Relaxed point defects in AgIn5Se4S4 (P-42m)

Each is one defect in a periodic cell, named by the atoms that it adds and removes. Nearby atoms may have rearranged, and its site needn't be the most stable one. Unless it was free, the lattice is the bulk crystal's, which may come from another functional.

One S vacancy (Ag4In20S15Se16, charge -2), relaxed in r2SCAN+rVV10:
55
Lattice="11.4242 0 0 0 11.4242 0 0 0 11.4845" pbc="T T T"
Ag 5.693 11.402 0.001
Se 1.521 1.468 1.437
Se 7.26 1.559 1.424
Se 4.15 4.125 1.377
Se 9.882 4.121 1.444
Se 7.311 7.276 1.416
Se 4.11 9.858 1.444
Se 9.983 9.913 1.402
Se 1.56 7.179 1.505
In 8.606 0.008 2.927
In 5.693 8.534 2.934
In 2.903 0.034 3.041
In 5.628 2.791 2.983
In 0.058 2.856 2.995
In 2.819 5.535 3.033
In 8.567 5.676 2.967
In 0.066 8.596 2.995
S 7.052 10.098 4.449
S 10.062 1.37 4.528
S 6.982 4.389 4.482
S 4.396 6.965 4.458
S 10.057 7.102 4.478
S 4.261 1.428 4.574
S 1.361 4.235 4.611
S 1.393 10.074 4.607
In 8.52 2.916 5.758
In 2.937 8.488 5.769
In 8.521 8.581 5.754
In 2.438 2.463 6.329
S 9.966 4.528 6.916
S 4.595 9.914 6.891
S 7.034 1.38 7.013
S 4.221 4.255 7.016
S 1.388 7.011 7.013
S 7.047 7.048 7.035
S 10.052 10.092 6.973
In 2.985 0.204 7.996
In 0.21 2.886 8.151
In 0.067 8.605 8.498
In 8.604 0.085 8.555
In 5.664 2.895 8.587
In 2.891 5.664 8.639
In 8.599 5.744 8.579
In 5.744 8.543 8.622
Se 1.681 10.112 9.729
Se 9.981 1.739 9.891
Se 4.126 1.485 10.028
Se 1.5 4.15 10.106
Se 7.282 4.178 10.101
Se 9.879 7.391 10.085
Se 7.341 9.897 10.092
Se 4.08 7.365 10.158
Ag 0.005 0.017 11.272
Ag 5.691 5.745 11.472
Ag 11.375 5.722 11.45

One S vacancy (Ag4In20S15Se16, charge -1, atomic moments summing to 0.6 μB), relaxed in r2SCAN+rVV10:
55
Lattice="11.4242 0 0 0 11.4242 0 0 0 11.4845" pbc="T T T"
Se 1.546 1.506 1.424
Se 4.151 4.13 1.421
Se 9.882 4.096 1.432
Se 7.304 7.271 1.399
Se 4.118 9.858 1.425
Se 9.946 9.912 1.397
Se 7.21 1.547 1.49
Se 1.562 7.17 1.481
In 8.555 5.663 2.937
In 5.697 8.535 2.924
In 2.873 0.01 3.009
In 0.05 2.842 2.994
In 5.613 2.814 3.047
In 0.034 8.568 2.957
In 8.592 11.413 2.957
In 2.819 5.568 3.051
S 10.078 1.357 4.538
S 6.997 4.4 4.512
S 4.393 6.994 4.474
S 10.062 7.06 4.461
S 7.039 10.078 4.475
S 4.236 1.381 4.599
S 1.349 4.243 4.628
S 1.355 10.069 4.562
In 2.91 8.521 5.749
In 8.526 8.542 5.734
In 8.542 2.906 5.752
In 2.523 2.526 6.24
S 10.019 4.496 6.927
S 4.499 10.003 6.917
S 7.038 1.376 6.995
S 4.279 4.285 6.987
S 1.386 7.019 6.999
S 10.06 10.064 6.954
S 7.041 7.05 7.05
In 2.92 0.228 8.139
In 0.203 2.894 8.203
In 8.609 0.062 8.513
In 0.054 8.59 8.495
In 5.703 2.909 8.565
In 2.924 5.701 8.591
In 8.606 5.739 8.586
In 5.727 8.59 8.601
Se 1.648 10.088 9.787
Se 10.003 1.704 9.866
Se 4.137 1.544 10.04
Se 1.548 4.144 10.053
Se 7.307 4.158 10.11
Se 4.1 7.362 10.148
Se 9.887 7.373 10.095
Se 7.342 9.913 10.078
Ag 0.011 0.028 11.327
Ag 11.395 5.685 11.44
Ag 5.691 5.718 11.473
Ag 5.697 11.413 11.466

One Se vacancy (Ag4In20S16Se15, charge +2), relaxed in r2SCAN+rVV10:
55
Lattice="11.4242 0 0 0 11.4242 0 0 0 11.4845" pbc="T T T"
Ag 5.608 5.605 0.007
Se 7.279 7.26 1.275
Se 7.296 1.546 1.367
Se 4.009 3.975 1.354
Se 9.908 4.135 1.377
Se 1.587 7.269 1.352
Se 4.172 9.896 1.381
Se 10.101 10.073 1.428
In 8.594 0.025 2.934
In 5.762 2.903 2.861
In 2.928 5.725 2.851
In 8.535 5.759 2.885
In 5.794 8.531 2.894
In 0.067 8.563 2.921
In 11.091 3.281 3.381
In 3.272 11.074 3.375
S 4.411 7.032 4.434
S 10.087 7.062 4.426
S 4.416 1.46 4.531
S 7.015 4.433 4.457
S 7.06 10.097 4.459
S 10.047 1.405 4.586
S 1.434 4.463 4.555
S 1.374 10.062 4.595
In 8.57 8.561 5.725
In 8.425 2.897 5.828
In 2.868 8.428 5.817
In 2.851 2.878 5.863
S 4.389 10.029 6.948
S 1.314 1.319 6.985
S 6.953 1.316 6.999
S 4.382 4.403 7.047
S 10.042 4.393 6.964
S 1.31 6.972 7.038
S 7.051 7.036 6.958
S 10.088 10.08 6.974
In 11.38 2.859 8.517
In 5.728 8.531 8.539
In 11.411 8.549 8.548
In 2.887 11.4 8.501
In 8.538 11.419 8.511
In 5.685 2.85 8.608
In 2.846 5.684 8.638
In 8.559 5.749 8.555
Se 4.062 1.577 10.108
Se 9.706 1.687 10.072
Se 1.53 4.072 10.109
Se 7.282 4.161 10.091
Se 4.131 7.31 10.127
Se 9.794 7.35 10.12
Se 1.685 9.757 10.055
Se 7.304 9.828 10.065
Ag 11.243 11.258 10.796
Ag 5.74 0.007 11.373
Ag 11.421 5.748 11.387

One Se vacancy (Ag4In20S16Se15, charge -2), loosely relaxed in r2SCAN+rVV10:
55
Lattice="11.4242 0 0 0 11.4242 0 0 0 11.4845" pbc="T T T"
Ag 5.668 5.694 0.025
Ag 11.378 5.684 0.034
Ag 5.677 11.419 0.031
Ag 0.26 0.061 0.223
Se 7.284 1.555 1.417
Se 4.047 4.125 1.428
Se 1.548 7.247 1.442
Se 7.316 7.221 1.424
Se 4.126 9.875 1.425
Se 9.903 9.939 1.437
Se 10.005 4.029 1.5
In 2.289 0.277 2.175
In 0.366 2.598 2.891
In 5.637 2.772 2.936
In 8.604 5.582 2.901
In 5.719 8.602 2.881
In 8.564 0.028 3.023
In 2.836 5.72 3.041
In 11.422 8.556 2.991
S 4.124 1.261 4.211
S 1.29 10.157 4.393
S 6.984 4.336 4.478
S 10.047 7.021 4.488
S 4.4 7.101 4.503
S 7.036 10.08 4.53
S 10.023 1.319 4.57
S 1.36 4.483 4.635
In 2.906 2.845 5.637
In 2.839 8.702 5.597
In 8.5 2.818 5.731
In 8.568 8.564 5.738
S 1.401 7.115 6.925
S 1.388 1.349 6.976
S 4.432 4.307 6.99
S 10.032 4.337 7.015
S 7.061 7.049 7.027
S 4.377 10.118 6.987
S 10.082 10.068 7.019
S 7.042 1.325 7.111
In 2.901 5.727 8.443
In 0.028 2.84 8.512
In 0.046 8.543 8.533
In 5.699 8.587 8.544
In 2.881 0.028 8.555
In 5.702 2.843 8.65
In 8.585 5.714 8.592
In 8.626 11.416 8.613
Se 1.553 4.22 10.01
Se 7.315 4.14 10.148
Se 4.115 7.29 10.072
Se 9.854 7.327 10.109
Se 1.581 9.879 10.079
Se 7.259 9.866 10.105
Se 10 1.522 10.17
Se 4.061 1.613 10.18

One Se vacancy (Ag4In20S16Se15, charge -1, atomic moments summing to 0.7 μB), relaxed in r2SCAN+rVV10:
55
Lattice="11.4242 0 0 0 11.4242 0 0 0 11.4845" pbc="T T T"
Ag 11.37 5.68 0
Ag 0.389 0.399 0.584
Se 7.261 1.499 1.413
Se 4.115 4.106 1.393
Se 9.86 4.072 1.383
Se 1.534 7.233 1.417
Se 7.301 7.28 1.434
Se 4.098 9.831 1.382
Se 9.993 9.979 1.394
In 2.485 0.169 2.486
In 0.176 2.487 2.577
In 5.678 2.784 2.938
In 8.59 5.637 2.92
In 5.671 8.576 2.926
In 2.8 5.652 2.965
In 11.423 8.545 2.974
In 8.546 11.379 2.989
S 4.181 1.246 4.275
S 1.253 4.21 4.347
S 1.299 10.127 4.437
S 10.083 1.294 4.452
S 7.027 4.325 4.495
S 10.066 7.033 4.497
S 4.315 7.053 4.49
S 7.018 10.071 4.537
In 2.813 2.796 5.641
In 8.618 2.827 5.688
In 2.825 8.655 5.678
In 8.583 8.578 5.758
S 4.334 4.323 6.917
S 1.349 1.314 7.014
S 7.123 1.344 7.045
S 10.109 4.341 7.009
S 7.072 7.047 7.009
S 1.351 7.147 7.031
S 4.363 10.105 7.016
S 10.091 10.092 7.041
In 5.72 2.878 8.516
In 2.886 5.725 8.492
In 5.723 8.573 8.549
In 2.884 0.02 8.595
In 8.639 0.028 8.639
In 0.032 2.832 8.567
In 8.623 5.718 8.558
In 0.035 8.635 8.645
Se 4.134 1.652 10.106
Se 1.579 4.192 10.063
Se 7.291 4.153 10.07
Se 4.104 7.32 10.083
Se 9.829 7.335 10.128
Se 7.271 9.875 10.101
Se 10.001 1.534 10.228
Se 1.481 10.061 10.219
Ag 5.709 5.723 11.481
Ag 5.64 11.4 11.477

One Ag vacancy (Ag3In20S16Se16, charge -1), relaxed in r2SCAN+rVV10:
55
Lattice="11.4242 0 0 0 11.4242 0 0 0 11.4845" pbc="T T T"
Se 1.424 1.384 1.336
Se 10.05 10.004 1.337
Se 7.296 1.531 1.411
Se 4.164 4.13 1.401
Se 9.897 4.135 1.41
Se 1.572 7.255 1.422
Se 7.3 7.267 1.405
Se 4.17 9.857 1.417
In 2.819 0.007 2.913
In 0.058 2.799 2.909
In 5.733 2.829 2.937
In 2.863 5.684 2.945
In 8.587 5.685 2.938
In 5.736 8.565 2.943
In 11.41 8.594 2.917
In 8.628 11.363 2.908
S 4.366 1.331 4.472
S 10.078 1.347 4.486
S 1.329 4.367 4.501
S 7.034 4.386 4.503
S 4.377 7.049 4.49
S 10.087 7.052 4.475
S 1.335 10.084 4.518
S 7.057 10.095 4.499
In 2.864 2.854 5.736
In 8.568 2.857 5.727
In 2.854 8.57 5.736
In 8.568 8.561 5.737
S 1.364 1.343 6.983
S 7.064 1.333 6.987
S 4.381 4.371 6.994
S 10.095 4.357 6.988
S 7.054 7.039 6.994
S 1.34 7.071 7.016
S 4.355 10.08 7.016
S 10.079 10.061 6.984
In 5.718 2.828 8.545
In 2.864 5.716 8.55
In 8.601 5.704 8.544
In 8.622 0.03 8.563
In 11.396 2.795 8.563
In 0.037 8.609 8.597
In 5.711 8.556 8.551
In 2.822 11.388 8.597
Se 9.945 1.476 10.149
Se 4.109 1.603 10.093
Se 1.56 4.14 10.053
Se 7.279 4.146 10.07
Se 9.823 7.317 10.091
Se 4.069 7.356 10.103
Se 7.285 9.864 10.056
Se 1.334 10.095 10.161
Ag 5.71 0.004 11.444
Ag 0.002 5.721 11.441
Ag 5.696 5.738 11.434

One In vacancy (Ag4In19S16Se16, charge -3), relaxed in r2SCAN+rVV10:
55
Lattice="11.4242 0 0 0 11.4242 0 0 0 11.4845" pbc="T T T"
Se 1.528 1.512 1.447
Se 7.254 1.588 1.427
Se 9.897 4.103 1.403
Se 4.198 4.181 1.446
Se 1.608 7.241 1.4
Se 7.277 7.256 1.434
Se 4.126 9.88 1.426
Se 9.875 9.86 1.436
In 8.566 0.028 2.944
In 8.585 5.65 2.932
In 0.059 8.55 2.931
In 5.688 8.57 2.942
In 2.965 0.111 3.044
In 5.598 2.746 3.047
In 0.138 2.962 3.036
In 2.748 5.576 3.034
S 10.078 1.368 4.465
S 7.048 4.371 4.487
S 4.344 7.06 4.462
S 10.072 7.065 4.47
S 1.342 10.086 4.487
S 7.039 10.097 4.506
S 4.355 1.353 4.589
S 1.275 4.438 4.588
In 8.56 2.859 5.736
In 2.853 8.575 5.736
In 8.563 8.571 5.737
S 1.312 1.273 6.91
S 4.44 4.399 6.913
S 7.069 1.357 7.024
S 10.083 4.339 7.011
S 7.067 7.049 7.003
S 1.371 7.053 7.01
S 4.355 10.068 7.024
S 10.085 10.068 7.002
In 0.13 2.727 8.446
In 2.982 5.581 8.445
In 2.765 0.115 8.465
In 5.601 2.948 8.467
In 8.594 0.032 8.554
In 8.583 5.67 8.553
In 5.677 8.541 8.554
In 0.045 8.556 8.553
Se 1.533 4.177 10.026
Se 4.133 1.58 10.077
Se 9.85 1.635 10.085
Se 7.278 4.107 10.075
Se 4.074 7.285 10.085
Se 9.822 7.318 10.076
Se 1.607 9.862 10.075
Se 7.272 9.862 10.052
Ag 5.718 5.721 11.414
Ag 11.412 11.415 11.415
Ag 5.711 0.002 11.483
Ag 11.414 5.72 11.471

One interstitial S atom (Ag4In20S17Se16, charge -2), loosely relaxed in r2SCAN+rVV10:
57
Lattice="11.4242 0 0 0 11.4242 0 0 0 11.4845" pbc="T T T"
Ag 5.676 11.269 0.011
Ag 0.012 0.001 0.1
Se 1.753 1.738 0.907
Se 7.273 1.503 1.302
Se 1.576 7.219 1.304
Se 4.276 4.208 1.357
Se 7.331 7.317 1.445
Se 9.895 4.081 1.461
Se 4.076 9.855 1.5
Se 9.919 9.852 1.532
In 2.913 0.328 2.803
In 0.326 2.873 2.809
In 5.868 2.931 2.882
In 2.974 5.782 2.883
In 8.495 0.005 2.965
In 8.594 5.673 2.956
In 0.073 8.423 2.973
In 5.719 8.588 2.978
S 1.187 1.145 4.336
S 4.649 1.428 4.419
S 9.722 1.512 4.434
S 1.442 4.617 4.432
S 6.973 4.526 4.523
S 4.536 6.961 4.501
S 10.076 6.975 4.525
S 1.466 9.688 4.508
S 7.01 10.083 4.56
In 2.746 2.716 5.552
In 8.605 8.576 5.707
In 8.365 2.913 5.798
In 2.913 8.323 5.796
S 4.292 4.253 6.969
S 10.065 4.282 7.045
S 7.099 7.053 6.988
S 10.121 10.086 6.976
S 6.978 1.29 7.06
S 1.326 6.916 7.087
S 4.308 10.004 7.053
S 1.417 1.362 7.354
In 8.615 5.711 8.538
In 0.034 8.545 8.534
In 5.732 8.538 8.536
In 8.596 11.417 8.535
In 5.669 2.841 8.55
In 2.894 5.615 8.574
In 11.398 2.826 8.72
In 2.901 11.366 8.735
Se 7.291 4.147 10.04
Se 4.129 7.291 10.077
Se 9.798 7.352 10.086
Se 7.302 9.824 10.063
Se 9.758 1.54 10.189
Se 4.202 1.586 10.189
Se 1.559 4.184 10.174
Se 1.531 9.775 10.173
Ag 5.818 5.799 11.419
Ag 11.293 5.703 11.452

One interstitial S atom (Ag4In20S17Se16, charge -1, atomic moments summing to 0.7 μB), relaxed in r2SCAN+rVV10:
57
Lattice="11.4242 0 0 0 11.4242 0 0 0 11.4845" pbc="T T T"
Ag 0.154 0.128 0.025
Ag 11.292 5.74 0.046
Ag 5.551 11.391 0.116
Se 1.743 2.013 0.862
Se 7.296 1.488 1.357
Se 9.825 4.081 1.441
Se 4.349 4.269 1.4
Se 7.391 7.388 1.449
Se 4.004 9.717 1.434
Se 1.541 7.2 1.477
Se 10.083 9.967 1.536
In 3.284 0.538 2.381
In 0.145 2.787 2.853
In 5.978 3.037 2.912
In 8.585 0.009 3.002
In 2.912 5.666 2.982
In 8.643 5.742 2.963
In 5.725 8.595 2.973
In 0.123 8.565 3.109
S 1.329 0.714 3.853
S 4.703 1.408 4.313
S 9.867 1.503 4.519
S 1.365 4.372 4.484
S 4.469 6.993 4.506
S 7.038 10.096 4.541
S 7.045 4.571 4.569
S 10.082 7.027 4.551
S 1.158 9.734 4.995
In 2.691 2.457 5.435
In 8.439 2.943 5.826
In 8.557 8.554 5.768
In 2.938 8.387 5.856
S 4.222 4.122 6.877
S 7.008 1.307 7.032
S 10.081 4.352 7.054
S 1.351 6.891 7.076
S 7.059 7.039 7.059
S 4.398 10.025 7.05
S 10.004 10.069 7.089
S 1.297 1.246 7.161
In 5.651 2.849 8.493
In 2.914 5.527 8.493
In 0.03 8.506 8.533
In 11.394 2.801 8.614
In 8.606 5.71 8.604
In 5.721 8.526 8.624
In 2.877 11.356 8.617
In 8.515 11.411 8.621
Se 7.243 4.116 10.046
Se 4.123 1.594 10.107
Se 1.467 4.211 10.113
Se 4.084 7.202 10.058
Se 9.788 7.372 10.131
Se 1.555 9.79 10.126
Se 9.781 1.569 10.167
Se 7.201 9.882 10.183
Ag 5.886 5.869 11.433

One interstitial Se atom (Ag4In20S16Se17, charge -2), loosely relaxed in r2SCAN+rVV10:
57
Lattice="11.4242 0 0 0 11.4242 0 0 0 11.4845" pbc="T T T"
Ag 0.053 0.094 0.157
Se 1.841 1.832 0.82
Se 7.227 1.488 1.315
Se 4.309 4.26 1.325
Se 1.526 7.213 1.31
Se 9.817 4.08 1.426
Se 4.06 9.832 1.442
Se 7.377 7.374 1.452
Se 9.961 9.939 1.584
In 2.904 0.329 2.71
In 0.342 2.945 2.668
In 5.845 2.953 2.882
In 2.984 5.803 2.859
In 8.466 0.037 3.015
In 8.582 5.688 2.971
In 0.081 8.458 3.012
In 5.7 8.604 2.957
Se 0.942 1.001 4.205
S 4.577 1.435 4.385
S 1.434 4.603 4.378
S 9.576 1.599 4.491
S 6.914 4.574 4.518
S 4.567 6.939 4.477
S 10.064 6.998 4.536
S 1.585 9.62 4.525
S 6.969 10.083 4.564
In 2.659 2.672 5.497
In 8.565 8.579 5.715
In 8.241 2.968 5.863
In 2.973 8.249 5.852
S 4.229 4.235 6.941
S 10.022 4.302 7.04
S 7.078 7.051 7.01
S 10.093 10.098 6.956
S 6.898 1.285 7.086
S 1.305 6.899 7.086
S 4.333 9.986 7.063
S 1.395 1.343 7.312
In 8.565 0.007 8.524
In 5.626 2.881 8.545
In 0.03 8.566 8.511
In 2.879 5.607 8.566
In 8.615 5.733 8.56
In 5.733 8.534 8.578
In 11.368 2.826 8.676
In 2.905 11.362 8.704
Se 7.265 4.162 10.034
Se 1.511 4.189 10.142
Se 4.099 7.286 10.084
Se 9.805 7.382 10.083
Se 7.321 9.825 10.079
Se 9.75 1.543 10.171
Se 4.188 1.586 10.161
Se 1.497 9.819 10.159
Ag 5.868 5.878 11.421
Ag 11.251 5.693 11.453
Ag 5.658 11.27 11.458

One interstitial Se atom (Ag4In20S16Se17, charge -1, atomic moments summing to 0.7 μB), relaxed in r2SCAN+rVV10:
57
Lattice="11.4242 0 0 0 11.4242 0 0 0 11.4845" pbc="T T T"
Ag 0.137 0.144 0.015
Ag 11.27 5.773 0.024
Ag 5.537 11.421 0.112
Se 1.76 2.019 0.836
Se 7.278 1.509 1.354
Se 9.804 4.105 1.408
Se 4.34 4.294 1.381
Se 7.404 7.392 1.432
Se 4.021 9.694 1.391
Se 1.525 7.217 1.466
Se 10.061 9.982 1.535
In 3.304 0.521 2.333
In 0.135 2.823 2.802
In 5.95 3.051 2.905
In 5.735 8.598 2.95
In 8.57 0.031 3.004
In 2.905 5.684 2.966
In 8.614 5.732 2.962
In 0.074 8.538 3.097
Se 1.233 0.59 3.834
S 4.672 1.42 4.297
S 9.814 1.564 4.508
S 1.352 4.388 4.457
S 4.474 7.002 4.485
S 7.016 10.111 4.528
S 7.003 4.59 4.567
S 10.044 7.016 4.556
S 1.094 9.634 5.048
In 2.664 2.472 5.428
In 8.392 2.97 5.841
In 8.532 8.568 5.76
In 2.959 8.372 5.864
S 4.203 4.135 6.863
S 6.975 1.314 7.031
S 4.378 10.045 7.045
S 10.052 4.372 7.054
S 1.349 6.885 7.072
S 7.032 7.063 7.057
S 9.974 10.089 7.081
S 1.271 1.272 7.164
In 5.627 2.868 8.482
In 2.903 5.53 8.495
In 0.021 8.519 8.501
In 8.495 0.008 8.619
In 11.367 2.827 8.615
In 8.585 5.74 8.599
In 5.7 8.548 8.628
In 2.851 11.378 8.611
Se 7.225 4.133 10.03
Se 4.105 1.613 10.097
Se 1.447 4.229 10.11
Se 4.067 7.213 10.054
Se 9.774 7.408 10.111
Se 1.533 9.802 10.11
Se 9.76 1.585 10.168
Se 7.183 9.903 10.182
Ag 5.883 5.896 11.42

One interstitial Ag atom (Ag5In20S16Se16, charge +1), relaxed in r2SCAN+rVV10:
57
Lattice="11.4242 0 0 0 11.4242 0 0 0 11.4845" pbc="T T T"
Ag 2.868 2.85 0.062
Ag 5.875 11.26 0.144
Ag 11.278 5.859 0.152
Se 7.324 1.566 1.418
Se 9.83 4.125 1.422
Se 1.587 7.308 1.424
Se 7.312 7.291 1.427
Se 4.146 9.812 1.419
Se 9.847 9.828 1.426
Se 1.328 1.316 1.489
Se 4.4 4.389 1.49
In 5.78 2.832 2.987
In 11.391 2.88 2.991
In 2.832 5.747 2.992
In 8.56 5.708 2.976
In 5.738 8.55 2.973
In 0.004 8.579 2.976
In 2.881 11.357 2.987
In 8.586 11.4 2.972
S 10.09 1.329 4.518
S 4.36 1.353 4.472
S 1.321 4.391 4.511
S 7.032 4.4 4.55
S 4.383 7.049 4.519
S 10.091 7.046 4.505
S 7.025 10.111 4.525
S 1.313 10.106 4.55
In 2.848 2.865 5.734
In 8.573 2.863 5.732
In 2.849 8.566 5.733
In 8.562 8.576 5.729
S 7.056 1.329 6.949
S 4.385 10.082 6.949
S 1.341 1.348 6.994
S 4.365 4.371 6.995
S 10.099 4.377 6.964
S 1.335 7.039 6.963
S 7.052 7.038 6.968
S 10.099 10.085 6.968
In 11.378 2.821 8.517
In 5.763 2.873 8.486
In 8.595 5.727 8.519
In 2.891 5.76 8.517
In 11.411 8.542 8.519
In 5.718 8.567 8.508
In 2.839 11.375 8.486
In 8.571 11.42 8.509
Se 4.353 1.36 9.997
Se 1.352 4.362 10.011
Se 7.326 9.811 10.033
Se 9.767 1.626 10.088
Se 7.322 4.125 10.053
Se 9.787 7.35 10.083
Se 4.087 7.371 10.088
Se 1.588 9.816 10.053
Ag 5.863 5.881 11.235
Ag 11.259 11.277 11.236

One interstitial In atom (Ag4In21S16Se16, charge +3), loosely relaxed in r2SCAN+rVV10:
57
Lattice="11.4242 0 0 0 11.4242 0 0 0 11.4845" pbc="T T T"
In 2.881 2.823 0.028
Ag 11.247 5.889 0.258
Ag 5.944 11.19 0.31
Se 7.365 1.573 1.437
Se 9.818 4.104 1.443
Se 1.608 7.316 1.443
Se 4.136 9.77 1.438
Se 1.363 1.325 1.512
Se 4.381 4.343 1.507
Se 7.286 7.254 1.452
Se 9.877 9.845 1.452
In 8.569 5.712 3.01
In 5.752 8.536 3.016
In 0 8.567 3.01
In 8.598 11.382 3.017
In 5.842 2.775 3.054
In 11.356 2.919 3.055
In 2.792 5.775 3.053
In 2.938 11.294 3.057
S 4.369 1.343 4.512
S 10.103 7.033 4.542
S 10.119 1.324 4.556
S 1.328 4.382 4.56
S 7.031 4.393 4.583
S 4.386 7.014 4.555
S 1.318 10.103 4.584
S 7.036 10.099 4.566
In 2.858 2.853 5.777
In 8.587 2.86 5.773
In 2.85 8.545 5.772
In 8.572 8.56 5.778
S 7.062 1.312 6.983
S 10.115 4.374 7.022
S 1.335 7.017 7.02
S 7.052 7.017 7.01
S 4.398 10.069 6.985
S 10.114 10.08 7.012
S 1.36 1.338 7.055
S 4.37 4.351 7.058
In 11.335 2.767 8.537
In 5.829 2.894 8.502
In 2.938 5.797 8.539
In 2.815 11.305 8.5
In 8.596 5.729 8.569
In 5.734 8.546 8.551
In 11.404 8.536 8.568
In 8.584 11.399 8.551
Se 4.4 1.308 10.064
Se 7.348 4.101 10.118
Se 1.345 4.361 10.088
Se 9.792 7.341 10.146
Se 1.608 9.785 10.117
Se 7.321 9.811 10.085
Se 9.755 1.622 10.153
Se 4.085 7.377 10.153
Ag 5.873 5.872 11.217
Ag 11.259 11.257 11.217

One interstitial In atom (Ag4In21S16Se16, charge +1), relaxed in r2SCAN+rVV10:
57
Lattice="11.4242 0 0 0 11.4242 0 0 0 11.4845" pbc="T T T"
Ag 5.842 11.29 0.159
In 3.781 1.932 0.75
Se 9.828 4.166 1.39
Se 1.543 7.304 1.388
Se 7.329 7.308 1.42
Se 9.828 9.806 1.418
Se 7.35 1.574 1.491
Se 4.134 9.785 1.492
Se 1.183 1.207 1.573
Se 4.508 4.53 1.576
In 11.336 2.907 2.98
In 8.578 5.732 2.968
In 2.803 5.798 2.981
In 5.742 8.507 3.001
In 11.404 8.557 2.965
In 8.628 11.391 3.001
In 5.827 2.854 3.102
In 2.856 11.312 3.101
S 10.147 1.319 4.541
S 1.284 4.426 4.464
S 4.39 6.989 4.543
S 10.092 7.043 4.53
S 7.039 10.096 4.528
S 4.32 1.392 4.562
S 7.127 4.41 4.616
S 1.299 10.01 4.613
In 2.782 2.926 5.758
In 8.71 2.888 5.78
In 2.82 8.426 5.78
In 8.562 8.576 5.754
S 7.129 1.341 6.877
S 1.224 1.4 6.937
S 4.308 4.486 6.935
S 4.369 10.003 6.878
S 7.061 7.054 7.021
S 10.081 10.076 7.025
S 10.181 4.413 7.067
S 1.295 6.955 7.067
In 5.784 2.961 8.283
In 2.752 11.351 8.284
In 8.545 0.018 8.536
In 5.69 8.584 8.535
In 0.007 2.848 8.648
In 2.858 5.701 8.646
In 8.608 5.747 8.567
In 11.389 8.528 8.57
Se 4.414 1.298 9.637
Se 7.252 4.121 10.004
Se 1.591 9.884 10.006
Se 9.718 1.663 10.123
Se 4.046 7.412 10.122
Se 7.319 9.812 10.065
Se 1.698 4.01 10.19
Se 9.863 7.271 10.176
Ag 5.87 5.937 11.184
Ag 11.199 11.267 11.184
Ag 0.072 5.636 11.466

S in place of one Ag atom (Ag3In20S17Se16, charge +1), loosely relaxed in r2SCAN+rVV10:
56
Lattice="11.4242 0 0 0 11.4242 0 0 0 11.4845" pbc="T T T"
S 10.955 0.449 0.605
Se 1.588 7.257 1.346
Se 4.17 9.829 1.346
Se 1.593 1.597 1.387
Se 7.26 1.55 1.387
Se 4.125 4.069 1.387
Se 9.873 4.164 1.392
Se 7.34 7.28 1.388
Se 9.805 9.804 1.406
In 2.863 5.69 2.912
In 0.066 8.498 2.943
In 5.74 8.562 2.918
In 2.916 11.35 2.934
In 8.517 0.022 2.968
In 5.73 2.844 2.954
In 11.408 2.908 2.968
In 8.574 5.69 2.962
S 4.392 7.03 4.438
S 4.354 1.333 4.476
S 10.11 1.316 4.457
S 1.332 4.407 4.505
S 7.045 4.372 4.518
S 10.085 7.063 4.486
S 1.325 10.096 4.475
S 7.018 10.094 4.507
In 8.59 2.836 5.731
In 2.837 2.859 5.743
In 2.88 8.548 5.703
In 8.568 8.593 5.75
S 1.371 7.026 6.949
S 4.402 10.057 6.95
S 1.342 1.312 6.971
S 7.109 1.308 7.003
S 10.116 4.318 7.002
S 4.394 4.359 6.964
S 7.066 7.034 6.965
S 10.119 10.087 6.971
In 5.72 2.828 8.518
In 2.892 5.709 8.526
In 8.6 5.711 8.516
In 0.069 8.545 8.524
In 5.724 8.54 8.528
In 2.884 11.361 8.521
In 0.062 2.812 8.557
In 8.621 11.375 8.558
Se 4.108 1.589 10.049
Se 7.307 4.123 10.046
Se 9.837 7.322 10.05
Se 1.463 9.969 10.049
Se 1.594 4.148 10.078
Se 4.124 7.307 10.097
Se 7.288 9.837 10.076
Se 9.748 1.688 10.179
Ag 5.701 0.004 11.404
Ag 11.412 5.722 11.405
Ag 5.715 5.688 11.459

S in place of one In atom (Ag4In19S17Se16, charge +1), loosely relaxed in r2SCAN+rVV10:
56
Lattice="11.4242 0 0 0 11.4242 0 0 0 11.4845" pbc="T T T"
Se 10.126 4.036 1.304
Se 7.369 1.586 1.407
Se 1.28 1.705 1.363
Se 4.07 4.074 1.416
Se 1.599 7.234 1.426
Se 7.264 7.163 1.387
Se 9.842 9.859 1.424
Se 4.131 9.978 1.393
S 11.382 2.859 2.679
In 5.73 2.836 2.908
In 0.016 8.556 2.924
In 5.707 8.574 2.913
In 2.796 0.047 2.997
In 8.605 5.647 2.96
In 2.849 5.658 3.035
In 8.579 11.422 3.03
S 4.328 1.384 4.466
S 7.081 4.337 4.472
S 10.101 7.025 4.463
S 4.391 7.095 4.472
S 1.282 10.118 4.505
S 7.001 10.057 4.5
S 10.029 1.15 4.64
S 1.391 4.564 4.681
In 8.569 2.763 5.734
In 8.554 8.543 5.72
In 2.854 8.593 5.727
In 2.863 2.958 5.753
S 1.387 1.339 6.954
S 6.976 1.339 7.026
S 4.456 4.39 7.037
S 10.051 4.355 6.965
S 7.057 7.026 6.999
S 1.339 7.11 7.031
S 10.076 10.04 7.004
S 4.382 10.087 6.997
In 2.893 0.036 8.532
In 11.421 2.831 8.465
In 2.893 5.732 8.518
In 8.588 5.703 8.542
In 5.709 8.545 8.545
In 8.536 11.407 8.504
In 5.731 2.867 8.621
In 11.42 8.589 8.605
Se 9.793 1.62 10.034
Se 1.599 4.096 10.007
Se 4.115 1.597 10.149
Se 7.313 4.17 10.142
Se 4.085 7.338 10.116
Se 9.803 7.311 10.142
Se 7.301 9.827 10.079
Se 1.608 9.899 10.111
Ag 0.125 5.786 11.308
Ag 11.3 11.371 11.349
Ag 5.793 0.034 11.434
Ag 5.602 5.662 11.438
